Relaxed surfaces of CaNb2O4 (Pbcm)

Miller indices refer to the conventional cell with roughly a = 5.1 Å, b = 11.9 Å, c = 5.8 Å. A slab's termination, or an adsorbate's site, needn't be the most stable one. Unless it was free, the lattice is the bulk crystal's, which may come from another functional.

A (010) slab (4 Ca, 8 Nb and 16 O atoms), relaxed in r2SCAN+rVV10:
28
Lattice="5.0465 0 0 0 5.8293 0 0 0 26.7841" pbc="T T F"
Ca 4.153 1.457 7.743
O 4.98 0.01 9.129
O 2.485 1.457 9.12
O 4.98 2.905 9.129
O 2.486 4.372 9.199
Nb 0.797 1.457 10.408
Nb 3.298 2.925 10.445
Nb 0.806 4.372 10.41
Nb 3.298 5.819 10.445
O 2.452 1.457 11.704
O 2.465 4.372 11.733
O 5.013 0.011 11.756
O 5.013 2.904 11.756
Ca 4.089 4.372 13.336
Ca 0.958 1.457 13.448
O 0.033 2.926 15.028
O 0.033 5.818 15.028
O 2.582 1.457 15.051
O 2.595 4.372 15.08
Nb 1.748 0.01 16.339
Nb 1.748 2.905 16.339
Nb 4.24 1.457 16.374
Nb 4.25 4.372 16.376
O 2.561 1.457 17.585
O 0.067 2.924 17.655
O 2.561 4.372 17.664
O 0.067 5.82 17.655
Ca 0.893 4.372 19.041

A (010) slab (8 Ca, 16 Nb and 32 O atoms), relaxed in r2SCAN+rVV10 with the first 30 atoms held:
56
Lattice="5.0465 0 0 0 5.8293 0 0 0 38.6369" pbc="T T F"
Ca 4.083 4.372 13.348
Ca 0.964 1.457 13.436
O 2.557 1.457 15.047
O 0.038 2.941 15.022
O 0.038 5.803 15.022
O 2.592 4.372 15.088
Nb 4.242 1.457 16.311
Nb 1.737 0 16.355
Nb 1.737 2.915 16.355
Nb 4.242 4.372 16.399
O 2.592 1.457 17.622
O 0.038 0.027 17.689
O 0.038 2.888 17.689
O 2.557 4.372 17.664
Ca 0.964 4.372 19.274
Ca 4.083 1.457 19.363
O 5.008 2.941 20.948
O 5.008 5.803 20.948
O 2.489 1.457 20.973
O 2.455 4.372 21.015
Nb 0.805 1.457 22.238
Nb 3.31 0 22.282
Nb 3.31 2.915 22.282
Nb 0.805 4.372 22.326
O 2.455 1.457 23.549
O 5.008 0.027 23.615
O 5.008 2.888 23.615
O 2.489 4.372 23.59
Ca 4.083 4.372 25.201
Ca 0.964 1.457 25.289
Ca 4.152 1.457 7.737
O 4.98 0.01 9.134
O 2.487 1.457 9.124
O 4.98 2.904 9.134
O 2.485 4.372 9.204
Nb 0.798 1.457 10.41
Nb 3.3 2.925 10.448
Nb 0.807 4.372 10.414
Nb 3.3 5.819 10.448
O 2.454 1.457 11.708
O 2.465 4.372 11.738
O 5.012 0.011 11.761
O 5.012 2.904 11.761
O 2.582 1.457 26.898
O 0.034 2.926 26.875
O 2.592 4.372 26.929
O 0.034 5.818 26.875
Nb 1.747 0.011 28.188
Nb 4.239 1.457 28.223
Nb 1.747 2.904 28.188
Nb 4.248 4.372 28.227
O 2.562 1.457 29.433
O 0.067 2.925 29.503
O 2.559 4.372 29.513
O 0.067 5.819 29.503
Ca 0.894 4.372 30.9

A (112) slab (20 Ca, 40 Nb and 80 O atoms), relaxed in r2SCAN+rVV10:
140
Lattice="11.6555 0 0 4.37 12.1186 0 0 0 27.8283" pbc="T T F"
Nb 5.858 10.211 7.591
Nb 8.771 10.258 7.602
Nb 11.673 10.251 7.613
Nb 14.601 10.259 7.591
O 4.366 8.785 8.104
O 13.163 8.82 8.088
O 10.214 8.914 8.13
O 7.309 8.845 8.178
O 4.412 11.419 8.486
O 10.23 11.446 8.523
O 7.324 11.531 8.52
O 13.137 11.388 8.577
Ca 2.879 7.123 8.711
Ca 1.357 0.94 9.385
O 5.779 2.732 9.45
O 8.688 2.744 9.419
O 2.913 2.631 9.461
O 11.65 2.662 9.461
Ca 7.198 6.907 9.51
Ca 4.607 0.895 9.642
O 5.803 5.236 9.929
O 11.611 5.166 9.97
O 2.872 5.275 9.952
O 8.713 5.265 9.992
Nb 13.13 9.818 9.998
Nb 4.399 9.86 9.99
Nb 7.313 9.948 10.014
Nb 10.238 9.88 10.002
Ca 8.602 0.777 10.423
Nb 1.4 3.81 10.397
Nb 4.363 3.835 10.393
Nb 7.251 3.807 10.398
Nb 10.163 3.754 10.358
O 14.608 8.402 10.613
O 5.891 8.521 10.592
O 8.742 8.457 10.571
O 11.678 8.46 10.611
Ca 10.307 6.693 10.968
O 11.716 10.967 11.033
O 14.577 11.022 11.035
O 5.806 11.092 11.029
O 8.787 11.043 11.089
O 4.34 2.127 11.749
O 1.379 2.144 11.754
O 10.163 2.125 11.773
O 7.273 2.168 11.752
Ca 2.812 6.408 11.994
Ca 11.606 0.306 12.272
O 7.23 4.638 12.336
O 10.161 4.705 12.322
O 13.089 4.657 12.328
O 4.352 4.686 12.354
Nb 5.87 9.432 12.482
Nb 8.766 9.368 12.484
Nb 11.696 9.408 12.485
Nb 14.591 9.437 12.503
Nb 2.872 3.211 12.867
Nb 5.803 3.192 12.858
Nb 8.701 3.23 12.873
Nb 11.62 3.271 12.87
O 4.394 7.939 13.015
O 7.299 7.971 13.036
Ca 4.274 0.217 13.134
O 10.236 7.929 13.054
O 13.168 7.996 13.054
Ca 5.949 6.199 13.447
O 7.337 10.492 13.547
O 4.409 10.541 13.601
O 10.21 10.547 13.554
O 13.144 10.518 13.571
O 11.616 1.577 14.227
O 2.882 1.601 14.257
O 5.816 1.572 14.275
O 8.688 1.627 14.281
Ca 10.076 5.92 14.381
Ca 11.751 11.902 14.694
O 2.858 4.123 14.775
O 8.727 4.148 14.792
O 5.79 4.189 14.774
O 11.632 4.179 14.813
Nb 4.405 8.848 14.959
Nb 7.324 8.889 14.955
Nb 10.222 8.926 14.97
Nb 13.153 8.908 14.962
Nb 1.434 2.682 15.326
Nb 4.33 2.711 15.343
Nb 10.156 2.687 15.347
Nb 7.26 2.75 15.345
O 5.864 7.414 15.506
O 11.673 7.432 15.475
O 2.937 7.461 15.5
O 8.796 7.48 15.492
Ca 4.419 11.813 15.557
Ca 13.213 5.71 15.834
O 5.863 9.994 16.055
O 8.752 9.95 16.076
O 11.686 9.991 16.08
O 14.646 9.974 16.075
O 7.238 1.076 16.74
O 10.219 1.027 16.8
O 1.449 1.097 16.794
O 4.31 1.151 16.795
Ca 5.719 5.426 16.861
O 10.135 3.598 17.236
O 1.417 3.717 17.216
O 4.348 3.658 17.218
O 7.284 3.662 17.257
Nb 8.774 8.312 17.43
Nb 11.662 8.284 17.436
Nb 14.626 8.309 17.431
Ca 7.423 11.342 17.405
Nb 5.862 8.365 17.471
Nb 5.788 2.238 17.826
Nb 8.712 2.171 17.815
Nb 2.895 2.301 17.83
Nb 11.626 2.258 17.838
O 7.313 6.853 17.836
O 13.153 6.844 17.877
O 10.222 6.883 17.9
O 4.415 6.952 17.859
Ca 11.418 11.223 18.187
Ca 8.827 5.212 18.319
O 7.337 9.375 18.41
O 10.246 9.387 18.379
O 4.375 9.457 18.368
O 13.113 9.487 18.367
Ca 14.669 11.178 18.443
Ca 13.147 4.995 19.117
O 8.701 0.588 19.308
O 2.889 0.73 19.251
O 5.796 0.672 19.306
O 11.613 0.7 19.342
O 5.812 3.205 19.699
O 2.863 3.299 19.74
O 8.717 3.273 19.65
O 11.66 3.333 19.724
Nb 1.425 1.859 20.237
Nb 4.353 1.867 20.216
Nb 7.254 1.86 20.227
Nb 10.167 1.907 20.237

A (110) slab (12 Ca, 24 Nb and 48 O atoms), relaxed in r2SCAN+rVV10:
84
Lattice="5.8293 0 0 0 12.8824 0 0 0 28.0753" pbc="T T F"
Nb 0.034 5.861 7.51
Nb 2.881 5.861 7.51
O 1.457 4.428 7.742
O 4.372 4.396 7.734
Ca 4.372 9.164 7.91
O 2.976 10.908 7.86
O 5.768 10.908 7.86
Ca 4.372 2.192 8.565
O 4.372 6.873 8.632
O 1.457 6.816 8.653
O 0.011 0.476 8.814
O 2.904 0.476 8.814
Nb 1.457 11.761 8.913
Nb 4.372 11.884 9.019
Nb 1.457 4.951 9.791
Nb 4.372 5.05 9.785
O 1.457 9.971 10.024
O 4.372 10.015 10.03
O 2.944 3.463 10.069
O 5.8 3.463 10.069
Ca 1.457 1.587 10.291
Ca 1.457 7.876 10.815
O 1.457 12.311 10.971
O 0.025 5.919 11.065
O 2.89 5.919 11.065
O 4.372 12.343 11.063
Nb 0.003 10.833 11.292
Nb 2.911 10.833 11.292
Nb 0 4.031 12.143
Nb 2.914 4.031 12.143
O 2.935 8.923 12.326
O 5.809 8.923 12.326
O 1.457 2.519 12.385
O 4.372 2.537 12.43
Ca 4.372 7.022 12.573
Ca 4.372 0.333 13.138
O 1.457 4.867 13.419
O 4.372 4.916 13.396
O 0.027 11.39 13.385
O 2.888 11.39 13.385
Nb 1.457 9.791 13.608
Nb 4.372 9.87 13.641
Nb 1.457 3.012 14.435
Nb 4.372 3.092 14.467
O 2.941 1.492 14.69
O 5.803 1.492 14.69
O 1.457 7.966 14.68
O 4.372 8.015 14.656
Ca 1.457 12.549 14.938
Ca 1.457 5.861 15.502
O 1.457 10.346 15.645
O 0.02 3.959 15.75
O 2.895 3.959 15.75
O 4.372 10.364 15.69
Nb 0 8.851 15.932
Nb 2.915 8.851 15.932
Nb 2.918 2.049 16.783
Nb 5.826 2.049 16.783
O 1.457 0.539 17.013
O 2.939 6.963 17.01
O 5.805 6.963 17.01
O 4.372 0.572 17.104
Ca 4.372 5.006 17.261
Ca 4.372 11.296 17.784
O 1.457 2.867 18.046
O 0.029 9.42 18.006
O 2.886 9.42 18.006
O 4.372 2.911 18.051
Nb 1.457 7.833 18.29
Nb 4.372 7.931 18.284
Nb 1.457 0.999 19.057
Nb 4.372 1.121 19.163
O 2.925 12.406 19.261
O 5.819 12.406 19.261
O 1.457 6.01 19.443
O 4.372 6.066 19.422
Ca 1.457 10.691 19.51
O 0.062 1.974 20.215
O 2.853 1.974 20.215
Ca 1.457 3.719 20.165
O 1.457 8.486 20.341
O 4.372 8.454 20.334
Nb 2.949 7.021 20.565
Nb 5.795 7.021 20.565

A (102) slab (20 Ca, 40 Nb and 80 O atoms), relaxed in r2SCAN+rVV10:
140
Lattice="11.6555 0 0 0 11.8528 0 0 0 26.8529" pbc="T T F"
Nb 1.48 8.896 7.535
Nb 4.402 8.852 7.531
Nb 7.308 8.883 7.535
Nb 10.23 8.928 7.531
O 0.043 7.521 8.237
O 8.766 7.612 8.23
O 2.938 10.167 8.23
O 5.87 10.259 8.237
O 2.94 7.586 8.274
O 5.852 7.618 8.348
O 0.024 10.162 8.348
O 8.767 10.193 8.274
O 11.635 1.738 8.53
O 5.808 4.189 8.53
O 5.844 1.605 8.635
O 2.912 1.67 8.596
O 8.719 1.725 8.569
O 2.891 4.202 8.569
O 0.016 4.321 8.635
O 8.74 4.256 8.596
Ca 4.28 0.012 8.844
Ca 10.108 5.914 8.844
Ca 7.504 0.022 9.119
Ca 1.676 5.904 9.119
Nb 1.448 2.923 9.252
Nb 10.18 2.948 9.26
Nb 4.352 2.978 9.26
Nb 7.276 3.004 9.252
Ca 11.522 0.06 9.928
Ca 5.695 5.866 9.928
Nb 0.02 8.817 9.985
Nb 2.936 8.895 9.974
Nb 8.764 8.884 9.974
Nb 5.848 8.963 9.985
O 10.177 7.505 10.784
O 7.278 7.577 10.801
O 4.417 7.672 10.798
O 10.245 10.107 10.798
O 1.45 10.202 10.801
O 4.349 10.275 10.784
O 1.501 7.561 10.852
O 7.329 10.219 10.852
O 1.429 1.649 10.982
O 7.27 1.643 10.955
O 4.312 1.664 10.959
O 10.203 1.678 10.959
O 4.375 4.248 10.959
O 1.442 4.283 10.955
O 7.256 4.277 10.982
O 10.14 4.263 10.959
Nb 8.728 2.923 11.798
Nb 2.901 3.004 11.798
Nb 5.799 2.954 11.81
Nb 11.626 2.972 11.81
Ca 8.699 5.945 11.764
Ca 2.871 11.835 11.764
Nb 1.469 8.923 12.523
Nb 4.402 8.915 12.507
Nb 7.297 8.856 12.523
Nb 10.23 8.864 12.507
Ca 7.183 0.064 12.662
Ca 1.355 5.862 12.662
O 0.043 7.614 13.341
O 2.927 7.561 13.325
O 5.835 7.593 13.341
O 0.007 10.186 13.341
O 5.87 10.165 13.341
O 8.755 10.218 13.325
O 8.768 7.552 13.391
O 2.941 10.227 13.391
O 2.89 1.625 13.462
O 8.731 1.635 13.528
O 5.824 1.667 13.512
O 11.616 1.687 13.512
O 5.788 4.239 13.512
O 2.904 4.292 13.528
O 8.718 4.301 13.462
O 11.651 4.259 13.512
Ca 4.476 5.991 14.191
Ca 10.303 11.789 14.191
Nb 1.429 2.938 14.346
Nb 4.362 2.929 14.33
Nb 7.257 2.989 14.346
Nb 10.189 2.997 14.33
Nb 0.032 8.898 15.043
Nb 5.86 8.881 15.043
Ca 2.96 0.018 15.088
Ca 8.788 5.908 15.088
Nb 2.93 8.849 15.055
Nb 8.758 8.93 15.055
O 1.456 7.605 15.894
O 4.389 7.57 15.898
O 7.347 7.59 15.894
O 10.23 7.576 15.871
O 1.519 10.189 15.894
O 4.402 10.204 15.871
O 7.284 10.174 15.894
O 10.217 10.209 15.898
O 10.157 1.634 16.001
O 4.33 4.292 16.001
O 1.482 1.578 16.069
O 4.381 1.65 16.052
O 7.242 1.746 16.055
O 1.414 4.181 16.055
O 7.309 4.348 16.069
O 10.209 4.276 16.052
Nb 11.639 2.89 16.868
Nb 2.895 2.957 16.879
Nb 5.811 3.036 16.868
Nb 8.723 2.969 16.879
Ca 0.136 5.986 16.925
Ca 5.964 11.793 16.925
Nb 10.21 8.849 17.601
Nb 1.479 8.874 17.593
Nb 4.382 8.93 17.601
Nb 7.307 8.905 17.593
Ca 4.155 5.949 17.734
Ca 9.983 11.83 17.734
Ca 7.379 5.939 18.008
Ca 1.551 11.84 18.008
O 5.815 7.531 18.218
O 11.643 10.248 18.218
O 8.747 7.597 18.257
O 0.023 7.664 18.323
O 2.94 7.651 18.284
O 5.851 10.115 18.323
O 8.767 10.128 18.284
O 2.919 10.183 18.257
O 5.807 1.691 18.505
O 11.635 4.235 18.505
O 11.616 1.594 18.616
O 2.893 1.686 18.623
O 8.719 1.66 18.579
O 8.721 4.241 18.623
O 2.891 4.267 18.579
O 5.788 4.332 18.616
Nb 7.257 2.925 19.322
Nb 1.429 3.001 19.322
Nb 4.351 2.957 19.318
Nb 10.179 2.97 19.318

A (122) slab (20 Ca, 40 Nb and 80 O atoms), relaxed in r2SCAN+rVV10:
140
Lattice="11.6555 0 0 -2.9155 12.883 0 0 0 25.9245" pbc="T T F"
Nb -1.462 12.199 7.487
Nb 1.476 12.273 7.504
Nb 4.364 12.325 7.527
Nb 7.318 12.331 7.5
O 8.699 10.75 7.75
O 5.864 10.845 7.705
O 0.018 10.77 7.816
O 2.927 10.886 7.785
Ca 8.66 2.741 7.862
O 1.394 4.391 7.996
O 4.354 4.373 8.045
O 10.124 4.402 8.022
O 7.331 4.505 7.976
Ca 7.184 8.98 8.047
O 0.042 0.408 8.561
O 5.839 0.422 8.623
O 2.913 0.463 8.612
O 8.752 0.462 8.749
Ca 1.337 2.349 8.816
Ca -0.073 8.568 8.78
O 4.335 6.743 8.934
O -1.447 6.835 8.872
O 1.429 6.836 8.937
O 7.248 6.926 8.937
Nb -0.032 5.324 9.107
Nb 2.905 5.279 9.056
Nb 5.773 5.312 9.07
Nb 8.735 5.427 9.118
Nb 5.839 11.441 9.793
Nb 8.762 11.438 9.812
Nb 0.007 11.5 9.823
Nb 2.943 11.454 9.813
Ca 4.496 1.684 10.024
O 8.695 3.482 10.142
O 1.462 9.934 10.08
O 7.301 9.908 10.121
O -1.414 9.978 10.109
O 4.388 9.958 10.113
O 2.888 3.44 10.199
O -0.017 3.482 10.193
O 5.801 3.517 10.205
Ca 3.035 8.094 10.157
O 4.409 12.331 11.045
Ca 8.645 1.344 11.083
Ca 7.173 7.639 11.124
O -1.467 12.355 11.066
O 1.484 12.383 11.088
O 7.303 12.389 11.072
O -0.053 5.824 11.168
O 2.874 5.897 11.165
O 5.809 5.857 11.155
O 8.739 5.891 11.213
Nb 10.175 4.313 11.432
Nb 1.42 4.351 11.463
Nb 4.348 4.392 11.457
Nb 7.253 4.35 11.451
Nb -1.427 10.504 12.146
Nb 1.474 10.464 12.133
Nb 4.4 10.51 12.147
Nb 7.299 10.538 12.18
O 4.34 2.48 12.449
O 2.947 8.947 12.42
O 0.014 8.974 12.408
O 5.868 9.02 12.422
O 8.75 8.955 12.392
Ca 0.104 0.625 12.532
O 10.188 2.446 12.508
O 1.409 2.513 12.538
O 7.272 2.483 12.493
Ca -1.341 7.157 12.538
Ca 4.266 0.364 13.392
Ca 2.796 6.715 13.387
O 0.045 11.359 13.387
O 2.922 11.426 13.417
O 5.838 11.389 13.431
O 1.44 4.898 13.517
O 4.36 4.917 13.533
O 7.242 4.852 13.503
O 10.163 4.925 13.504
O 8.77 11.392 13.475
Nb 5.811 3.333 13.744
Nb -0.02 3.408 13.792
Nb 2.882 3.368 13.778
Nb 8.71 3.362 13.777
Nb 0.035 9.521 14.461
Nb 5.857 9.522 14.473
Nb 8.762 9.48 14.468
Nb 2.935 9.559 14.493
O 4.371 7.981 14.711
O -0.029 1.489 14.837
Ca 5.937 6.232 14.8
O -1.419 7.975 14.759
O 1.507 8.048 14.757
O 7.301 8.015 14.77
Ca 4.465 12.528 14.842
O 2.921 1.517 14.858
O 5.807 1.483 14.853
O 8.701 1.541 14.879
O -1.434 10.432 15.726
O 1.472 10.39 15.731
O 7.309 10.355 15.72
O -0.007 3.938 15.845
O 2.868 3.894 15.815
O 8.722 3.914 15.811
O 5.809 3.964 15.803
Ca 10.075 5.778 15.767
O 4.415 10.389 15.782
Ca 8.614 12.188 15.901
Nb 1.447 2.372 16.102
Nb 4.348 2.434 16.112
Nb 7.271 2.431 16.132
Nb 10.167 2.417 16.112
Nb 4.375 8.444 16.806
Nb 1.486 8.548 16.818
Nb -1.45 8.593 16.868
Nb 7.337 8.56 16.854
O 5.862 6.946 16.987
O 0.025 7.036 16.987
O 8.775 7.129 16.991
Ca 1.528 5.304 17.145
O 2.901 7.037 17.053
Ca 0.118 11.523 17.108
O 7.273 0.527 17.176
O 1.457 0.526 17.313
O 10.187 0.567 17.302
O 4.328 0.581 17.364
Ca 5.926 4.892 17.878
O 5.779 9.367 17.948
O 0.061 9.481 17.929
O 2.986 9.47 17.903
O 8.756 9.499 17.88
O 10.183 2.986 18.14
O 1.437 3.102 18.108
Ca 4.45 11.131 18.063
O 7.246 3.027 18.219
O 4.411 3.122 18.175
Nb 5.792 1.541 18.425
Nb 8.746 1.547 18.398
Nb -0.022 1.599 18.42
Nb 2.916 1.673 18.438

A (131) slab (16 Ca, 32 Nb and 64 O atoms), relaxed in r2SCAN+rVV10:
112
Lattice="7.7103 0 0 2.1988 16.4774 0 0 0 25.5846" pbc="T T F"
O 6.254 8.527 7.549
O 5.907 0.28 7.592
O 6.301 4.93 7.701
O 7.024 13.284 7.653
Nb 5.513 6.739 7.822
O 5.237 15.877 7.86
Nb 8.172 14.866 8.034
Ca 4.618 9.845 8.339
Ca 4.05 1.388 8.431
Nb 2.909 5.935 8.408
O 4.321 12.231 8.4
O 3.433 3.85 8.489
O 3.813 7.73 8.453
Nb 5.319 14.134 8.48
Ca 7.56 1.077 8.802
Ca 8.043 9.261 8.83
Nb 7.852 5.232 8.993
O 1.128 7.022 8.993
O 9.225 11.397 9.032
Nb 2.643 13.262 9.092
O 2.078 15.303 9.111
O 0.627 3.202 9.172
Nb 5.064 4.51 9.603
O 6.098 6.394 9.704
O 6.471 10.778 9.708
Nb 7.616 12.615 9.734
O 7.063 14.708 9.676
O 5.649 2.45 9.81
Nb 2.304 3.818 10.297
O 4.307 14.063 10.285
O 3.399 5.653 10.374
O 2.871 1.769 10.485
O 3.808 10.176 10.459
Nb 4.879 11.988 10.483
O 9.273 13.274 10.883
Nb 7.25 3.211 11.005
O 8.37 4.995 10.984
O 8.725 9.403 11.144
Nb 2.113 11.263 11.09
O 7.779 1.134 11.207
Ca 1.566 7.058 11.266
Ca 2.635 15.286 11.359
O 6.558 12.656 11.619
Ca 6.094 14.954 11.641
Nb 4.494 2.491 11.659
O 5.572 4.375 11.663
Ca 4.997 6.809 11.656
Nb 7.068 10.586 11.785
O 5.969 8.808 11.877
O 5.025 0.473 11.988
O 3.767 12.002 12.238
Nb 1.748 1.826 12.328
O 2.835 3.619 12.328
O 3.21 8.139 12.529
Nb 4.33 9.98 12.505
O 4.48 16.28 12.647
O 8.732 11.374 12.937
Nb 6.684 1.197 13.08
O 7.803 3.038 13.056
O 8.178 7.558 13.257
Nb 1.555 9.351 13.256
O 9.445 15.652 13.347
O 5.988 10.703 13.597
O 5.044 2.369 13.707
Nb 3.945 0.59 13.8
Ca 6.016 4.368 13.928
O 5.441 6.801 13.921
Nb 6.519 8.686 13.926
Ca 7.118 12.7 13.944
O 6.654 14.998 13.965
Ca 2.866 12.368 14.226
Ca 1.737 4.118 14.319
O 2.288 1.773 14.441
O 3.234 10.043 14.378
Nb 3.388 16.391 14.495
O 2.643 6.181 14.601
Nb 3.763 7.965 14.58
O 3.939 14.38 14.702
O 7.205 1 15.126
O 8.142 9.408 15.099
Nb 8.333 15.666 15.102
O 7.615 5.523 15.211
Nb 0.999 7.359 15.288
O 8.905 13.591 15.3
O 5.365 8.727 15.775
O 4.542 0.399 15.877
O 4.915 4.783 15.881
O 6.149 12.946 15.909
Nb 5.596 15.039 15.851
Nb 5.949 6.667 15.982
O 2.676 7.975 16.413
O 3.424 12.351 16.473
Nb 2.859 14.392 16.492
O 2.175 4.155 16.592
Nb 3.161 5.944 16.591
O 3.987 16.257 16.553
Ca 2.97 1.915 16.755
Ca 3.453 10.099 16.783
O 7.201 3.447 17.131
O 7.58 7.327 17.095
Nb 7.893 13.52 17.105
Ca 6.395 1.332 17.245
Nb 8.104 5.242 17.177
Ca 6.964 9.789 17.154
O 8.891 15.423 17.184
Nb 5.04 12.788 17.551
O 7.975 11.777 17.724
Nb 5.501 4.438 17.762
O 4.712 6.247 17.884
O 6.188 14.37 17.932
O 4.76 2.65 18.035
O 5.106 10.896 17.992

A (132) slab (20 Ca, 40 Nb and 80 O atoms), relaxed in r2SCAN+rVV10:
140
Lattice="11.6555 0 0 1.4545 14.0649 0 0 0 26.0336" pbc="T T F"
O 5.76 6.767 7.687
O 8.768 6.774 7.724
O 2.788 6.899 7.724
O 7.022 2.686 8.028
Ca 5.647 4.556 8.085
O 7.357 13.566 8.322
Ca 11.559 11.318 8.495
O 1.462 13.047 8.526
O 10.257 13.294 8.517
Nb 1.469 0.543 8.585
Nb 4.294 0.655 8.629
Nb 7.406 0.878 8.614
O 4.45 13.148 8.608
Nb 10.335 0.635 8.666
Nb 7.223 7.46 8.895
O 11.607 9.026 8.907
Nb 1.537 7.509 8.979
Nb 4.338 7.505 8.961
Nb 10.037 7.477 8.954
O 8.674 8.949 9.041
O 5.789 9.005 9.046
O 2.918 9.035 9.086
Ca 4.281 10.777 9.158
Ca 8.746 3.704 9.265
O 1.413 5.527 9.706
O 4.34 5.487 9.682
O 7.234 5.458 9.671
O 10.127 5.513 9.712
O 11.735 1.344 9.975
O 2.882 1.383 9.998
O 5.761 1.366 9.985
O 8.817 1.396 10.032
Ca 1.355 3.257 10.19
Ca 7.389 10.038 10.487
O 5.87 11.848 10.644
O 11.67 11.788 10.708
O 2.987 11.852 10.731
O 8.759 11.877 10.676
Nb 1.506 13.359 10.693
Nb 4.39 13.415 10.735
Nb 7.338 13.423 10.654
Nb 10.221 13.38 10.678
Nb 2.877 6.084 11.081
Nb 5.775 6.112 11.093
Nb 11.608 6.113 11.089
Nb 8.701 6.151 11.108
O 4.316 7.612 11.066
O 1.427 7.675 11.117
O 7.231 7.685 11.064
O 10.173 7.654 11.066
Ca 11.552 9.431 11.251
Ca 4.437 2.272 11.557
O 8.689 4.105 11.746
O 2.884 4.074 11.808
O 5.752 4.134 11.842
O 11.64 4.107 11.793
O 10.214 0.005 12.112
O 2.941 14.014 12.128
O 5.893 14.048 12.131
O 8.782 14.03 12.06
Ca 8.642 1.839 12.387
Ca 3.022 8.696 12.625
O 7.333 10.442 12.816
O 1.473 10.466 12.798
O 4.407 10.472 12.825
O 10.256 10.526 12.834
Nb 2.964 12.023 12.828
Nb 5.867 11.99 12.787
Nb 8.784 12.042 12.804
Nb 11.679 12.064 12.856
Nb 1.41 4.74 13.23
Nb 10.171 4.719 13.178
Nb 4.327 4.792 13.247
Nb 7.231 4.759 13.206
O 2.861 6.341 13.218
O 5.788 6.311 13.209
O 8.722 6.317 13.236
O 11.594 6.257 13.2
Ca 7.172 8.086 13.409
Ca 0.098 0.878 13.647
O 4.302 2.734 13.903
O 10.181 2.712 13.922
O 7.253 2.769 13.905
O 1.412 2.752 13.974
O 4.442 12.648 14.192
O 7.311 12.708 14.225
O 10.21 12.675 14.241
O 1.505 12.678 14.287
Ca 4.303 0.446 14.477
Ca 10.298 7.352 14.782
O 8.767 9.107 14.917
Nb 1.493 10.631 14.926
Nb 4.42 10.671 14.941
Nb 10.242 10.67 14.945
O 2.963 9.097 14.97
O 11.677 9.128 14.968
O 5.878 9.171 14.968
Nb 7.317 10.698 14.953
Nb 5.804 3.368 15.299
Nb 8.688 3.424 15.34
O 7.208 4.93 15.302
O 10.18 4.994 15.326
Nb 2.857 3.359 15.38
Nb 11.629 3.402 15.356
O 1.436 4.905 15.357
O 4.325 4.934 15.389
Ca 2.806 6.745 15.547
Ca 8.839 13.526 15.844
O 5.858 1.334 16.035
O 11.578 1.321 16.002
O 2.979 1.352 16.049
O 8.66 1.374 16.059
O 8.781 11.256 16.328
O 11.723 11.269 16.322
O 2.96 11.325 16.363
O 5.854 11.296 16.352
Ca 1.449 13.079 16.769
Ca 5.913 6.005 16.876
O 7.277 7.747 16.947
O 1.521 7.834 16.993
O 4.405 7.777 16.988
O 10.243 7.756 17.127
Nb 2.972 9.322 17.139
Nb 5.857 9.278 17.073
Nb 8.658 9.273 17.054
Nb 11.813 9.305 17.079
Nb 1.334 1.839 17.42
Nb 4.446 2.062 17.405
Nb 10.06 2.083 17.368
Nb 7.271 2.174 17.449
O 5.744 3.634 17.426
O 11.593 3.489 17.517
O 8.732 3.736 17.507
Ca 10.291 5.465 17.539
O 2.837 3.216 17.712
Ca 4.547 12.226 17.949
O 1.718 0.032 18.005
O 7.407 9.884 18.309
O 1.426 10.009 18.31
O 4.434 10.016 18.347

A (100) slab (12 Ca, 24 Nb and 48 O atoms), relaxed in r2SCAN+rVV10:
84
Lattice="5.8293 0 0 0 11.8528 0 0 0 31.7326" pbc="T T F"
Nb 0 2.963 7.657
Nb 2.915 2.963 7.657
O 1.457 1.693 8.344
O 4.372 4.233 8.344
O 4.372 1.649 8.409
O 1.457 4.277 8.409
Ca 1.457 5.995 9.967
Ca 4.372 11.785 9.967
Nb 1.457 2.926 10.055
Nb 4.372 3.001 10.055
O 2.923 7.557 10.831
O 5.821 7.557 10.831
O 0.008 10.223 10.831
O 2.907 10.223 10.831
O 2.947 1.629 10.907
O 5.797 1.629 10.907
O 0.033 4.298 10.907
O 2.882 4.298 10.907
Nb 1.457 8.849 11.567
Nb 4.372 8.93 11.567
Ca 1.457 0.038 11.789
Ca 4.372 5.889 11.789
Nb 0 2.963 12.599
Nb 2.915 2.963 12.599
O 4.372 7.653 13.231
O 1.457 10.127 13.231
O 1.457 7.603 13.263
O 4.372 10.176 13.263
O 1.457 1.651 13.416
O 4.372 1.7 13.448
O 1.457 4.226 13.448
O 4.372 4.276 13.416
Nb 0 8.89 14.093
Nb 2.915 8.89 14.093
Ca 1.457 5.978 14.891
Ca 4.372 11.801 14.891
Nb 1.457 2.919 15.1
Nb 4.372 3.008 15.1
O 2.945 7.553 15.79
O 5.799 7.553 15.79
O 0.03 10.226 15.79
O 2.885 10.226 15.79
O 2.945 1.627 15.943
O 5.799 1.627 15.943
O 0.03 4.3 15.943
O 2.885 4.3 15.943
Nb 1.457 8.845 16.632
Nb 4.372 8.934 16.632
Ca 1.457 0.052 16.842
Ca 4.372 5.875 16.842
Nb 0 2.963 17.64
Nb 2.915 2.963 17.64
O 1.457 7.577 18.316
O 4.372 7.627 18.285
O 1.457 10.153 18.285
O 4.372 10.202 18.316
O 1.457 1.676 18.47
O 4.372 1.726 18.502
O 1.457 4.2 18.502
O 4.372 4.25 18.47
Nb 0 8.89 19.133
Nb 2.915 8.89 19.133
Ca 1.457 5.964 19.944
Ca 4.372 11.815 19.944
Nb 1.457 2.923 20.166
Nb 4.372 3.004 20.166
O 2.947 7.555 20.825
O 5.797 7.555 20.825
O 0.033 10.224 20.825
O 2.882 10.224 20.825
O 2.923 1.63 20.901
O 5.821 1.63 20.901
O 0.008 4.296 20.901
O 2.907 4.296 20.901
Nb 1.457 8.852 21.677
Nb 4.372 8.927 21.677
Ca 1.457 0.068 21.766
Ca 4.372 5.858 21.766
O 4.372 7.576 23.324
O 1.457 10.203 23.324
O 1.457 7.619 23.388
O 4.372 10.16 23.388
Nb 0 8.89 24.076
Nb 2.915 8.89 24.076
